Relaxed surfaces of IrCr3Cd2Se8 (P4332)

Miller indices refer to the conventional cell with roughly a = 10.8 Å. A slab's termination, or an adsorbate's site, needn't be the most stable one. Unless it was free, the lattice is the bulk crystal's, which may come from another functional.

A (100) slab with H added as an adsorbate (8 Cd, 12 Cr, 1 H, 4 Ir and 32 Se atoms, net moment 35 μB), relaxed in RPBE with the first 41 atoms held:
57
Lattice="10.969 0 0 0 10.969 0 0 0 25.2963" pbc="T T F"
Cd 1.003 1.042 6.798
Se 4.209 1.094 6.989
Se 1.037 4.183 7.034
Se 9.824 6.551 7.069
Se 6.575 9.846 7.056
Se 9.383 1.605 7.43
Cr 6.736 1.376 7.509
Se 7.005 3.961 7.471
Ir 9.543 4.108 7.52
Cr 1.367 6.773 7.505
Se 3.921 7.002 7.461
Se 1.556 9.439 7.467
Cr 4.122 9.538 7.53
Cd 8.22 8.223 8.398
Cd 2.831 2.797 8.567
Se 9.377 3.888 9.904
Cr 9.595 1.326 10.032
Se 7.023 1.552 9.954
Cr 6.831 4.12 10.025
Cr 4.124 6.843 10.044
Se 1.568 7.078 9.954
Se 3.878 9.389 9.968
Ir 1.374 9.59 10.053
Se 1.208 1.145 10.168
Se 4.275 4.289 10.211
Se 6.689 6.7 10.207
Se 9.801 9.734 10.16
Cd 10.937 5.509 11.361
Cd 5.452 10.945 11.435
Se 9.76 1.196 12.585
Se 6.693 4.34 12.629
Se 4.317 6.72 12.636
Se 1.204 9.754 12.589
Ir 6.858 6.864 12.744
Cr 1.346 1.364 12.772
Se 1.538 3.932 12.843
Cr 4.111 4.159 12.764
Se 9.362 7.064 12.828
Se 7.052 9.376 12.842
Cr 9.609 9.61 12.752
Se 3.893 1.596 12.893
Cd 8.249 2.64 14.268
Cd 2.752 8.254 14.392
Se 1.482 1.536 15.345
Cr 1.239 4.113 15.281
Cr 9.635 6.929 15.254
Se 7.066 7.046 15.323
Se 9.412 9.46 15.325
Cr 6.832 9.737 15.294
Se 3.888 3.872 15.388
Ir 4.011 1.361 15.504
Se 1.103 6.617 15.739
Se 9.7 4.4 15.758
Se 4.356 9.875 15.8
Se 6.518 1.27 15.879
Cd 6.415 4.528 15.988
H 3.893 1.449 17.088

A (100) slab (8 Cd, 12 Cr, 4 Ir and 32 Se atoms, net moment 36 μB), relaxed in RPBE with the first 41 atoms held:
56
Lattice="10.969 0 0 0 10.969 0 0 0 25.2963" pbc="T T F"
Cd 1.003 1.042 6.798
Se 4.209 1.094 6.989
Se 1.037 4.183 7.034
Se 9.824 6.551 7.069
Se 6.575 9.846 7.056
Se 9.383 1.605 7.43
Cr 6.736 1.376 7.509
Se 7.005 3.961 7.471
Ir 9.543 4.108 7.52
Cr 1.367 6.773 7.505
Se 3.921 7.002 7.461
Se 1.556 9.439 7.467
Cr 4.122 9.538 7.53
Cd 8.22 8.223 8.398
Cd 2.831 2.797 8.567
Se 9.377 3.888 9.904
Cr 9.595 1.326 10.032
Se 7.023 1.552 9.954
Cr 6.831 4.12 10.025
Cr 4.124 6.843 10.044
Se 1.568 7.078 9.954
Se 3.878 9.389 9.968
Ir 1.374 9.59 10.053
Se 1.208 1.145 10.168
Se 4.275 4.289 10.211
Se 6.689 6.7 10.207
Se 9.801 9.734 10.16
Cd 10.937 5.509 11.361
Cd 5.452 10.945 11.435
Se 9.76 1.196 12.585
Se 6.693 4.34 12.629
Se 4.317 6.72 12.636
Se 1.204 9.754 12.589
Ir 6.858 6.864 12.744
Cr 1.346 1.364 12.772
Se 1.538 3.932 12.843
Cr 4.111 4.159 12.764
Se 9.362 7.064 12.828
Se 7.052 9.376 12.842
Cr 9.609 9.61 12.752
Se 3.893 1.596 12.893
Cd 8.317 2.693 14.235
Cd 2.739 8.234 14.39
Ir 4.062 1.37 15.277
Se 1.523 1.524 15.324
Cr 1.252 4.11 15.286
Cr 9.616 6.914 15.266
Se 7.053 7.017 15.328
Se 9.405 9.451 15.336
Cr 6.851 9.68 15.291
Se 3.896 3.869 15.365
Se 1.1 6.61 15.739
Se 4.34 9.897 15.735
Se 6.525 1.29 15.752
Se 9.709 4.392 15.803
Cd 6.459 4.469 15.99
